Relaxed structures from a DFT study of these cases:
- a Si dangling bond (backed by three O) with added H near the interface of SiO2 on Si(001) (model 4)
- a Si dangling bond (backed by three O) near the interface of SiO2 on Si(001) (model 4)

They can include metastable forms and reference structures, such as a clean host or a free molecule. Learned potentials proposed many of the starting structures, and made any amorphous part.

A periodic cell (H7O109Si165, charge -1), relaxed in r2SCAN:
281
Lattice="11.5491 0 0 0 11.5491 0 0.6552 -0.0234 34.7783" pbc="T T T"
Si 10.491 11.544 0.226
O 7.768 7.314 0.28
Si 6.164 11.199 0.359
O 9.93 1.487 0.53
Si 6.215 7.713 0.549
Si 1.329 3.943 0.781
Si 1.314 11.54 0.769
O 6.241 1.187 0.901
Si 10.481 4.19 0.911
Si 1.495 7.682 1.046
O 5.539 6.357 1.128
Si 10.648 7.699 1.05
O 9.713 10.754 1.414
O 5.908 3.766 1.682
Si 1.867 1.942 2.011
Si 9.827 2.258 2.006
Si 6.009 9.544 2.025
Si 5.976 2.188 2.166
Si 1.99 5.709 2.224
Si 1.945 9.684 2.153
Si 5.852 5.289 2.309
Si 9.957 5.899 2.347
Si 9.887 9.432 2.365
Si 3.909 1.872 3.328
Si 4.008 9.586 3.348
Si 7.931 1.936 3.442
Si 0.088 1.91 3.529
Si 7.887 5.713 3.483
Si 7.848 9.496 3.517
Si 3.921 5.619 3.585
Si 0.209 9.616 3.733
Si 0.222 5.742 3.76
Si 3.982 7.66 4.792
Si 4 11.509 4.751
Si 7.894 11.511 4.786
Si 3.924 3.692 4.886
Si 7.912 3.806 4.88
Si 7.819 7.607 4.894
Si 0.159 0.032 4.962
Si 0.147 3.766 4.983
Si 0.203 7.679 5.046
Si 5.936 11.531 6.138
Si 5.919 3.779 6.177
Si 5.881 7.647 6.21
Si 2.132 11.527 6.239
Si 2.075 3.746 6.317
Si 9.771 3.8 6.307
Si 2.153 7.671 6.308
Si 9.752 7.651 6.269
Si 9.754 11.519 6.256
Si 5.917 9.601 7.539
Si 5.938 1.876 7.567
Si 9.759 1.873 7.643
Si 2.113 5.713 7.624
Si 5.9 5.709 7.556
Si 9.774 5.736 7.631
Si 2.118 9.611 7.633
Si 9.76 9.582 7.607
Si 2.107 1.852 7.671
Si 7.824 5.733 8.937
Si 7.825 9.58 8.938
Si 4.047 1.892 8.989
Si 7.832 1.887 8.979
Si 11.699 1.863 8.988
Si 4.028 5.711 8.982
Si 11.715 5.729 8.962
Si 4.044 9.606 8.987
Si 11.701 9.577 8.959
Si 7.843 3.834 10.322
Si 11.706 3.811 10.332
Si 4.036 7.646 10.328
Si 11.714 7.643 10.325
Si 7.835 7.65 10.305
Si 7.831 11.492 10.305
Si 11.679 11.492 10.336
Si 4.04 3.811 10.369
Si 4.04 11.531 10.353
Si 2.084 3.808 11.693
Si 5.967 3.838 11.735
Si 9.767 3.845 11.686
Si 2.099 7.625 11.678
Si 5.949 7.638 11.714
Si 9.768 7.649 11.665
Si 2.075 11.496 11.658
Si 5.961 11.527 11.718
Si 9.735 11.512 11.678
Si 2.051 1.866 13.014
Si 9.704 1.913 13.02
Si 2.099 9.562 12.999
Si 5.925 9.58 13.036
Si 9.767 9.574 13.012
Si 6.022 1.913 13.076
Si 2.098 5.717 13.088
Si 5.977 5.741 13.139
Si 9.777 5.757 13.088
Si 4.034 1.811 14.279
Si 11.621 1.894 14.33
Si 11.721 9.594 14.327
Si 3.996 9.508 14.385
Si 7.849 9.613 14.37
Si 4.027 5.694 14.472
Si 7.901 5.778 14.546
Si 11.706 5.771 14.451
Si 7.9 2.002 14.561
Si 3.982 3.662 15.682
Si 11.611 3.787 15.727
Si 4.057 11.458 15.659
Si 7.93 11.512 15.741
Si 11.7 11.519 15.667
Si 3.985 7.63 15.825
Si 11.706 7.749 15.777
Si 7.835 7.773 15.818
Si 8.013 3.944 16.078
Si 2.112 0.291 16.889
Si 2.021 3.371 16.862
Si 5.986 0.052 17.009
Si 9.78 8.142 17.087
Si 9.847 11.263 17.083
O 6.793 4.007 17.206
Si 5.914 7.607 17.174
Si 2.044 7.716 17.176
O 2.05 1.835 17.437
Si 5.439 3.124 17.425
Si 9.967 3.969 17.423
O 5.942 1.589 17.526
O 9.839 9.703 17.612
H 5.95 6.265 17.809
O 1.98 4.337 18.159
O 2.167 10.901 18.2
O 6.071 10.649 18.338
O 9.923 0.717 18.373
O 9.756 7.207 18.422
Si 1.865 5.886 18.6
O 4.643 3.337 18.822
Si 2.443 9.425 18.802
Si 5.598 9.183 18.872
Si 9.853 2.226 19.003
Si 10.361 5.798 18.981
O 4.008 9.255 19.18
O 0.398 6.011 19.288
O 3.132 6.118 19.559
O 8.444 2.372 19.793
O 11.052 2.491 20.074
O 1.634 9.46 20.204
O 6.347 8.821 20.266
H 10.187 9.628 20.332
Si 4.586 2.827 20.368
O 9.655 5.543 20.414
O 6.044 2.284 20.747
O 5.431 6.392 20.72
O 0.916 0.465 20.796
O 3.623 1.595 20.799
Si 3.963 5.744 20.883
Si 7.571 2.44 21.152
O 4.125 4.157 21.163
Si 6.332 7.592 21.335
Si 11.711 1.776 21.375
Si 1.392 10.57 21.376
O 7.834 7.077 21.535
Si 9.304 6.447 21.728
Si 10.367 9.266 21.741
O 7.73 3.851 21.929
O 10.375 7.643 21.898
O 3.099 6.383 22.069
O 2.767 10.946 22.15
Si 3.642 0.78 22.25
O 8.017 1.292 22.203
O 1.016 2.861 22.232
O 11.781 9.89 22.285
O 10.602 1.167 22.363
H 5.006 0.401 22.61
O 9.111 9.875 22.566
O 5.679 8.024 22.739
O 9.341 5.502 23.048
Si 9.279 1.403 23.236
O 3.042 1.785 23.375
Si 8.435 4.19 23.354
Si 1.94 2.953 23.594
Si 2.85 6.022 23.618
O 9.307 2.911 23.835
O 2.592 4.429 23.76
O 1.551 6.882 24.067
Si 8.79 10.25 24.109
Si 5.398 7.603 24.281
O 9.194 0.26 24.357
O 4.202 6.507 24.387
O 7.22 10.117 24.392
O 7.317 4.476 24.478
O 1.085 2.675 24.939
O 6.759 6.967 24.903
O 9.647 9.23 25.002
O 5.049 8.934 25.129
Si 0.933 7.071 25.548
Si 7.217 5.6 25.638
Si 6.192 9.993 25.639
O 4.871 2.369 25.729
O 11.179 6.118 25.747
H 5.2 3.262 25.873
O 12.002 8.585 25.911
O 5.513 11.402 25.971
O 8.643 5.703 26.367
Si 10.492 9.055 26.368
Si 0.939 2.283 26.505
O 2.14 6.543 26.489
O 11.314 1.201 26.659
O 6.091 5.186 26.723
Si 5.5 1.284 26.763
Si 10.045 6.253 26.915
O 7.029 9.34 26.873
O 2.286 1.585 27.031
O 10.359 10.405 27.192
O 6.907 1.816 27.279
O 9.894 7.831 27.256
O 0.66 3.581 27.435
Si 10.647 0.305 27.841
O 2.735 10.686 27.935
Si 2.605 6.562 28.032
H 7.651 11.364 27.976
O 4.549 1.059 28.092
Si 2.98 0.731 28.2
O 10.548 5.443 28.219
Si 5.725 5.852 28.167
O 4.124 6.061 28.2
O 4.887 9.213 28.21
Si 6.458 8.858 28.311
O 9.454 1.159 28.441
O 6.546 7.235 28.368
O 2.479 8.096 28.514
Si 7.792 1.183 28.592
Si 11.881 4.611 28.634
Si 3.381 9.419 28.692
O 1.596 5.612 28.858
O 11.676 11.491 29.045
O 7.792 2.769 29.294
O 6.201 4.924 29.366
O 7.188 9.475 29.605
O 2.346 1.089 29.673
O 7.218 0.564 30.082
Si 6.805 3.635 30.149
O 11.636 3.9 30.054
Si 0.969 0.455 30.305
O 3.463 9.713 30.267
O 5.461 2.902 30.743
Si 7.279 10.662 30.725
H 7.061 6.82 30.752
O 11.631 1.519 31.136
O 1.325 10.779 31.322
Si 11.625 3.099 31.447
O 7.599 4.26 31.444
O 6.935 7.381 31.523
Si 2.545 9.752 31.576
O 8.659 10.557 31.617
O 6.035 10.483 31.767
O 2.009 8.271 31.999
Si 5.003 2.569 32.246
O 4.365 7.099 32.231
O 4.494 1.054 32.378
O 1.386 3.316 32.359
O 10.393 3.588 32.371
Si 5.911 6.973 32.689
O 3.568 10.211 32.74
O 3.88 3.613 32.761
O 2.203 5.716 32.803
Si 2.874 7.184 32.842
Si 4.925 11.089 32.75
Si 7.136 4.193 32.989
Si 9.195 10.295 33.106
O 6.274 2.84 33.233
Si 2.443 4.157 33.218
O 9.524 8.71 33.175
O 6.195 5.485 33.263
O 10.043 6.087 33.277
O 10.59 11.046 33.547
Si 9.97 4.485 33.653
O 6.151 8.026 33.914
O 8.41 4.164 33.979
Si 9.765 7.444 34.136
O 8.086 10.782 34.203
H 2.742 0.038 34.299
O 5.453 11.072 34.281
O 2.927 7.661 34.386

A periodic cell (H7O109Si165, charge +1), relaxed in r2SCAN:
281
Lattice="11.5491 0 0 0 11.5491 0 0.6552 -0.0234 34.7783" pbc="T T T"
Si 10.501 0.012 0.23
O 7.756 7.351 0.273
Si 6.171 11.218 0.375
O 9.93 1.505 0.506
Si 6.201 7.736 0.562
Si 1.319 0.005 0.773
Si 1.333 3.958 0.783
O 6.239 1.212 0.884
Si 10.493 4.211 0.928
O 5.535 6.358 1.09
Si 1.493 7.703 1.054
Si 10.65 7.724 1.062
O 9.696 10.765 1.39
O 5.905 3.784 1.655
Si 1.875 1.957 2.01
Si 9.824 2.268 1.996
Si 6.001 9.562 2.036
Si 5.977 2.211 2.164
Si 1.995 5.731 2.221
Si 1.946 9.702 2.158
Si 5.846 5.305 2.296
Si 9.949 5.923 2.35
Si 9.879 9.459 2.37
Si 3.914 1.892 3.329
Si 7.93 1.957 3.436
Si 4.002 9.61 3.358
Si 0.086 1.93 3.52
Si 7.875 5.734 3.479
Si 7.845 9.518 3.524
Si 3.925 5.64 3.581
Si 0.204 9.64 3.732
Si 0.222 5.762 3.756
Si 3.98 7.678 4.793
Si 3.997 11.534 4.755
Si 7.891 11.536 4.785
Si 3.922 3.713 4.883
Si 7.909 3.826 4.875
Si 7.814 7.625 4.894
Si 0.156 0.055 4.961
Si 0.143 3.785 4.977
Si 0.201 7.7 5.042
Si 5.934 0.003 6.139
Si 2.128 0 6.239
Si 5.916 3.797 6.174
Si 5.878 7.666 6.21
Si 2.072 3.766 6.312
Si 9.767 3.82 6.302
Si 2.15 7.691 6.305
Si 9.749 7.669 6.266
Si 9.751 11.54 6.254
Si 5.914 9.621 7.537
Si 5.935 1.897 7.566
Si 9.755 1.894 7.639
Si 2.108 5.732 7.62
Si 5.897 5.727 7.554
Si 9.77 5.754 7.627
Si 2.114 9.63 7.631
Si 9.757 9.601 7.602
Si 2.103 1.873 7.669
Si 7.821 5.751 8.934
Si 7.822 9.599 8.934
Si 4.043 1.911 8.986
Si 7.828 1.906 8.976
Si 11.694 1.882 8.985
Si 4.024 5.729 8.978
Si 11.711 5.747 8.959
Si 4.041 9.625 8.983
Si 11.697 9.595 8.955
Si 4.036 0 10.349
Si 11.701 3.829 10.329
Si 7.838 3.852 10.318
Si 4.032 7.665 10.322
Si 7.832 7.669 10.301
Si 11.709 7.662 10.321
Si 7.827 11.51 10.3
Si 11.674 11.51 10.332
Si 4.035 3.83 10.365
Si 5.958 -0.005 11.713
Si 2.079 3.825 11.688
Si 5.962 3.855 11.73
Si 9.762 3.862 11.682
Si 2.095 7.643 11.672
Si 5.944 7.657 11.708
Si 9.763 7.667 11.661
Si 2.071 11.513 11.653
Si 9.731 11.529 11.674
Si 2.047 1.882 13.008
Si 9.699 1.93 13.015
Si 2.094 9.579 12.994
Si 5.921 9.598 13.031
Si 9.761 9.593 13.008
Si 6.017 1.929 13.071
Si 2.095 5.735 13.081
Si 5.972 5.759 13.132
Si 9.771 5.775 13.082
Si 4.029 1.824 14.274
Si 11.617 1.906 14.322
Si 11.715 9.611 14.321
Si 11.702 5.789 14.441
Si 3.991 9.526 14.378
Si 7.843 9.632 14.367
Si 4.022 5.708 14.464
Si 7.895 5.798 14.539
Si 7.895 2.017 14.556
Si 3.976 3.675 15.676
Si 11.618 3.803 15.713
Si 4.05 11.472 15.658
Si 7.922 11.53 15.742
Si 11.696 11.534 15.664
Si 3.983 7.645 15.813
Si 7.832 7.791 15.814
Si 11.694 7.765 15.768
Si 8.001 3.962 16.064
Si 2.106 0.305 16.888
Si 2.019 3.38 16.859
Si 5.976 0.07 17.009
Si 9.773 8.16 17.086
Si 9.842 11.275 17.076
O 6.791 4.018 17.207
Si 5.909 7.62 17.166
Si 2.038 7.727 17.157
O 2.044 1.847 17.447
Si 5.434 3.138 17.415
Si 9.966 3.992 17.396
O 5.923 1.602 17.546
O 9.835 9.718 17.622
H 5.942 6.285 17.818
O 1.979 4.345 18.163
O 2.159 10.912 18.205
O 6.057 10.668 18.346
O 9.921 0.73 18.375
O 9.753 7.226 18.432
Si 1.857 5.899 18.579
O 4.646 3.361 18.826
Si 2.437 9.429 18.783
Si 5.582 9.199 18.857
Si 9.84 2.25 18.964
Si 10.363 5.81 18.961
O 3.997 9.262 19.191
O 0.397 6.023 19.29
O 3.122 6.132 19.555
O 8.414 2.403 19.741
O 11.002 2.513 20.091
O 1.63 9.461 20.2
O 6.322 8.84 20.273
H 10.187 9.599 20.262
Si 4.571 2.833 20.355
O 9.667 5.557 20.414
O 5.441 6.38 20.715
O 0.909 0.478 20.755
O 3.597 1.612 20.813
O 6.018 2.274 20.766
Si 3.968 5.738 20.849
Si 7.556 2.454 21.096
O 4.114 4.158 21.171
Si 11.707 1.779 21.341
Si 6.329 7.596 21.305
Si 1.379 10.584 21.343
O 7.834 7.101 21.527
Si 9.301 6.465 21.704
Si 10.359 9.276 21.677
O 7.718 3.863 21.895
O 10.36 7.667 21.928
O 3.134 6.385 22.066
Si 3.625 0.789 22.247
O 8.038 1.316 22.154
O 1.018 2.852 22.223
O 2.724 10.972 22.171
O 11.748 9.922 22.257
O 10.64 1.155 22.38
O 9.08 9.914 22.48
H 4.983 0.393 22.613
O 5.696 7.993 22.749
O 9.31 5.531 23.049
Si 9.29 1.433 23.181
Si 8.435 4.194 23.3
O 3.053 1.793 23.41
Si 1.928 2.942 23.577
Si 2.88 5.996 23.589
O 9.326 2.934 23.799
O 2.555 4.428 23.785
Si 8.761 10.306 23.999
O 1.597 6.902 24.05
O 9.149 0.297 24.322
Si 5.415 7.546 24.265
O 4.223 6.453 24.406
O 7.219 10.096 24.381
O 7.328 4.425 24.47
O 1.061 2.663 24.939
O 6.782 6.933 24.931
O 9.68 9.305 24.902
O 5.081 8.85 25.172
Si 0.958 7.042 25.5
Si 7.195 5.535 25.611
O 11.132 6.165 25.642
Si 6.177 9.967 25.603
O 5.24 2.374 25.889
O 12.013 8.548 25.936
O 5.387 11.329 25.913
H 5.419 3.265 26.206
Si 10.559 9.166 26.206
O 8.621 5.646 26.4
Si 0.955 2.332 26.511
O 2.071 6.473 26.506
O 6.109 5.126 26.743
Si 5.547 1.108 26.828
O 11.313 1.265 26.776
Si 10.054 6.153 26.82
O 7.061 9.474 26.913
O 2.317 1.657 27.043
O 9.748 7.867 27.078
H 8.8 8.085 27.203
O 10.401 10.399 27.171
O 7.057 1.089 27.4
O 0.659 3.656 27.409
Si 10.691 0.281 27.889
O 2.717 10.724 27.891
Si 2.609 6.592 28.023
O 4.561 1.032 28.131
Si 5.737 5.91 28.134
O 4.151 6.166 28.135
Si 2.97 0.758 28.206
O 10.641 5.575 28.183
O 6.605 7.286 28.207
O 4.865 9.238 28.226
Si 6.425 8.899 28.309
O 2.441 8.139 28.432
O 9.38 0.963 28.489
Si 11.938 4.657 28.649
Si 3.338 9.456 28.673
Si 7.852 1.367 28.769
O 1.665 5.624 28.907
O 11.669 11.44 29.099
O 7.692 2.926 29.155
O 6.158 5.019 29.374
O 7.233 9.521 29.553
O 2.32 1.108 29.664
O 7.271 0.526 30.008
O 11.594 3.936 30.028
Si 6.748 3.758 30.171
O 3.391 9.748 30.237
Si 0.965 0.477 30.349
O 5.471 2.922 30.721
Si 7.305 10.643 30.748
O 11.593 1.57 31.087
Si 11.634 3.147 31.45
O 7.642 4.251 31.422
H 7.694 7.204 31.368
O 6.759 7.421 31.371
O 1.327 10.83 31.378
Si 2.532 9.771 31.596
O 8.677 10.569 31.609
O 6.021 10.537 31.709
O 1.997 8.291 31.987
Si 4.996 2.607 32.248
O 4.348 7.126 32.22
O 4.501 1.085 32.338
O 1.432 3.33 32.291
O 10.415 3.646 32.365
O 3.89 3.665 32.734
Si 5.89 7.022 32.679
O 3.595 10.221 32.713
Si 4.929 11.125 32.749
O 2.189 5.734 32.776
Si 2.858 7.201 32.848
Si 7.167 4.215 32.99
O 9.491 8.706 33.141
Si 9.207 10.303 33.13
O 6.286 2.871 33.199
Si 2.441 4.181 33.225
O 6.258 5.532 33.196
O 10.007 6.117 33.266
O 10.603 11.048 33.537
Si 9.996 4.519 33.683
O 6.146 8.051 33.909
O 8.433 4.157 33.967
Si 9.768 7.471 34.16
O 8.076 10.805 34.176
H 2.727 0.053 34.288
O 5.475 11.101 34.253
O 2.914 7.686 34.376

A periodic cell (H7O109Si165, charge +1), relaxed in HSE06:
281
Lattice="11.5491 0 0 0 11.5491 0 0.6552 -0.0234 34.7783" pbc="T T T"
Si 10.488 0.035 0.234
O 7.799 7.383 0.294
Si 6.159 11.242 0.387
O 9.921 1.519 0.536
Si 6.26 7.774 0.6
Si 1.305 0.028 0.793
Si 1.313 3.974 0.817
O 6.197 1.236 0.887
Si 10.477 4.224 0.944
O 5.566 6.403 1.1
Si 1.499 7.718 1.097
Si 10.664 7.736 1.09
O 9.69 10.753 1.368
O 5.904 3.814 1.659
Si 1.862 1.976 2.033
Si 9.82 2.284 2.02
Si 6.013 9.6 2.059
Si 5.963 2.24 2.171
Si 1.985 5.742 2.249
Si 1.944 9.729 2.177
Si 5.849 5.332 2.307
Si 9.945 5.936 2.364
Si 9.888 9.479 2.38
Si 3.907 1.918 3.339
Si 7.919 1.978 3.442
Si 4.002 9.631 3.369
Si 0.08 1.95 3.541
Si 7.875 5.752 3.494
Si 7.858 9.542 3.541
Si 3.925 5.66 3.587
Si 0.205 9.665 3.747
Si 0.212 5.776 3.773
Si 4.001 0.007 4.76
Si 7.891 0.01 4.796
Si 3.98 7.698 4.797
Si 3.923 3.735 4.89
Si 7.906 3.842 4.883
Si 7.814 7.644 4.904
Si 0.157 0.076 4.976
Si 0.141 3.802 4.993
Si 0.197 7.72 5.049
Si 5.935 0.021 6.144
Si 2.132 0.018 6.243
Si 5.916 3.814 6.178
Si 5.876 7.684 6.213
Si 9.75 0.009 6.262
Si 2.073 3.784 6.316
Si 9.764 3.834 6.309
Si 2.149 7.709 6.306
Si 9.748 7.685 6.271
Si 5.914 9.636 7.537
Si 5.938 1.913 7.566
Si 9.756 1.91 7.644
Si 2.111 5.75 7.618
Si 5.898 5.743 7.551
Si 9.77 5.77 7.628
Si 2.117 9.647 7.629
Si 9.757 9.617 7.604
Si 2.108 1.89 7.669
Si 7.821 5.764 8.928
Si 7.822 9.61 8.93
Si 11.7 9.608 8.95
Si 4.048 1.926 8.982
Si 7.83 1.919 8.975
Si 11.699 1.897 8.98
Si 4.027 5.742 8.973
Si 11.714 5.76 8.953
Si 4.043 9.638 8.98
Si 4.041 0.014 10.34
Si 11.707 3.842 10.32
Si 7.841 3.866 10.309
Si 4.037 7.675 10.314
Si 7.834 7.679 10.293
Si 11.714 7.673 10.31
Si 7.83 11.52 10.293
Si 11.679 11.523 10.322
Si 4.04 3.843 10.357
Si 9.768 7.673 11.645
Si 2.076 11.524 11.639
Si 5.961 0.004 11.702
Si 2.085 3.836 11.676
Si 5.967 3.865 11.72
Si 9.766 3.874 11.668
Si 2.1 7.649 11.659
Si 5.949 7.663 11.698
Si 9.736 11.539 11.659
Si 2.051 1.892 12.991
Si 9.701 1.94 12.994
Si 2.106 9.587 12.971
Si 5.925 9.605 13.013
Si 9.771 9.598 12.985
Si 6.025 1.938 13.055
Si 2.102 5.742 13.069
Si 5.979 5.766 13.12
Si 9.778 5.784 13.066
Si 4.035 1.829 14.249
Si 11.619 1.917 14.297
Si 7.853 9.636 14.335
Si 11.728 9.614 14.291
Si 4.03 5.713 14.449
Si 11.707 5.793 14.424
Si 3.998 9.527 14.36
Si 7.902 2.023 14.536
Si 7.904 5.802 14.522
Si 11.705 -0.01 15.621
Si 4.06 11.478 15.629
Si 3.98 3.676 15.652
Si 11.608 3.806 15.695
Si 11.716 7.772 15.74
Si 7.939 11.528 15.707
Si 3.992 7.649 15.798
Si 7.839 7.801 15.783
Si 8.008 3.963 16.048
Si 2.111 0.309 16.848
Si 2.018 3.383 16.824
Si 5.994 0.066 16.971
Si 9.788 8.167 17.04
Si 9.86 11.275 17.039
Si 5.923 7.634 17.144
Si 2.051 7.726 17.144
O 6.784 4.029 17.169
O 2.044 1.849 17.396
Si 5.443 3.13 17.387
Si 9.965 3.98 17.391
O 5.963 1.605 17.471
O 9.852 9.72 17.575
H 5.969 6.294 17.78
O 1.988 4.353 18.117
O 2.15 10.909 18.152
O 9.951 0.73 18.327
O 6.074 10.671 18.307
O 9.765 7.221 18.366
Si 1.862 5.894 18.566
O 4.655 3.309 18.796
Si 5.594 9.212 18.839
Si 2.443 9.441 18.755
Si 10.36 5.815 18.927
Si 9.864 2.228 18.962
O 4.006 9.285 19.137
O 0.393 6.013 19.249
O 3.119 6.115 19.545
O 8.448 2.343 19.747
O 11.038 2.49 20.069
O 1.641 9.47 20.166
Si 4.6 2.812 20.338
O 6.318 8.853 20.255
H 10.133 9.656 20.309
O 9.641 5.583 20.362
O 6.047 2.248 20.73
O 5.421 6.418 20.713
O 0.932 0.47 20.767
O 3.623 1.604 20.809
Si 3.97 5.731 20.842
Si 7.578 2.412 21.096
O 4.166 4.154 21.128
Si 11.716 1.764 21.345
Si 6.319 7.621 21.308
Si 1.395 10.569 21.335
O 7.818 7.104 21.518
Si 9.29 6.472 21.672
Si 10.351 9.284 21.707
O 7.747 3.829 21.867
O 10.353 7.666 21.88
O 3.116 6.335 22.056
O 2.756 10.941 22.139
Si 3.639 0.767 22.235
O 8.032 1.283 22.17
O 1.016 2.834 22.235
O 11.771 9.898 22.239
O 10.624 1.136 22.346
H 4.999 0.38 22.605
O 9.106 9.886 22.571
O 5.688 8.042 22.744
O 9.331 5.512 22.989
Si 9.295 1.403 23.185
Si 8.466 4.176 23.267
O 3.045 1.752 23.395
Si 1.941 2.915 23.582
Si 2.876 5.967 23.589
O 9.344 2.914 23.774
O 2.608 4.383 23.779
O 1.565 6.814 24.035
Si 8.81 10.276 24.1
O 9.185 0.289 24.344
Si 5.42 7.566 24.258
O 7.359 4.43 24.423
O 4.214 6.487 24.376
O 7.257 10.117 24.484
O 1.081 2.634 24.942
O 6.788 6.929 24.874
O 9.675 9.271 25.004
O 5.122 8.844 25.22
Si 0.928 6.991 25.49
Si 7.242 5.55 25.56
O 11.156 6.064 25.698
Si 6.195 9.974 25.675
O 5.068 2.376 25.834
O 12.028 8.509 25.862
H 5.373 3.267 26.022
O 5.4 11.34 25.955
Si 10.542 9 26.319
O 8.622 5.648 26.381
Si 0.928 2.28 26.502
O 2.102 6.458 26.469
O 6.081 5.108 26.623
O 11.251 1.257 26.75
Si 5.479 1.165 26.797
Si 10.04 6.213 26.868
O 2.253 1.54 27.039
O 7.018 9.532 27.048
O 9.893 7.794 27.198
O 10.508 10.323 27.203
O 6.984 1.35 27.36
O 0.691 3.583 27.432
Si 10.682 0.223 27.843
Si 5.689 5.799 28.032
Si 2.582 6.521 27.993
O 2.723 10.665 27.955
O 4.523 1.042 28.119
O 4.107 6.014 28.14
Si 2.946 0.71 28.217
O 10.551 5.426 28.188
O 6.516 7.181 28.236
Si 6.404 8.785 28.333
O 4.862 9.181 28.323
O 9.312 0.835 28.411
O 2.47 8.057 28.464
Si 11.886 4.609 28.621
Si 7.819 1.274 28.72
Si 3.326 9.385 28.715
O 1.599 5.6 28.874
O 11.638 11.519 29.111
O 6.198 4.855 29.216
O 7.774 2.721 29.442
O 7.156 0.212 29.745
O 2.332 1.076 29.69
O 7.114 9.152 29.807
O 11.611 3.897 30.033
Si 6.729 3.693 30.165
O 3.365 9.665 30.287
Si 0.954 0.486 30.355
O 5.432 2.924 30.748
H 6.971 7.917 30.763
Si 7.256 10.534 30.752
H 7.283 6.301 31.137
O 11.628 1.567 31.164
O 7.508 4.45 31.396
O 6.867 7.147 31.427
O 1.291 10.812 31.371
Si 11.649 3.154 31.457
Si 2.49 9.767 31.616
O 8.623 10.578 31.616
O 5.996 10.494 31.748
O 1.958 8.297 32.063
Si 4.987 2.593 32.272
O 1.432 3.366 32.322
O 4.349 7.191 32.256
O 4.521 1.071 32.367
O 10.424 3.675 32.366
O 3.553 10.237 32.735
O 3.899 3.631 32.821
O 2.249 5.734 32.81
Si 5.823 6.983 32.808
Si 4.903 11.106 32.779
Si 2.836 7.222 32.897
Si 7.149 4.229 32.992
Si 9.193 10.341 33.137
O 6.328 2.858 33.159
O 9.499 8.751 33.167
Si 2.443 4.178 33.269
O 6.178 5.503 33.266
O 10.039 6.153 33.28
O 10.576 11.104 33.535
Si 10.016 4.552 33.675
O 8.434 4.214 33.92
O 6.237 8.069 33.894
Si 9.804 7.508 34.167
O 8.056 10.841 34.176
H 2.719 0.075 34.314
O 5.459 11.073 34.277
O 2.942 7.681 34.424
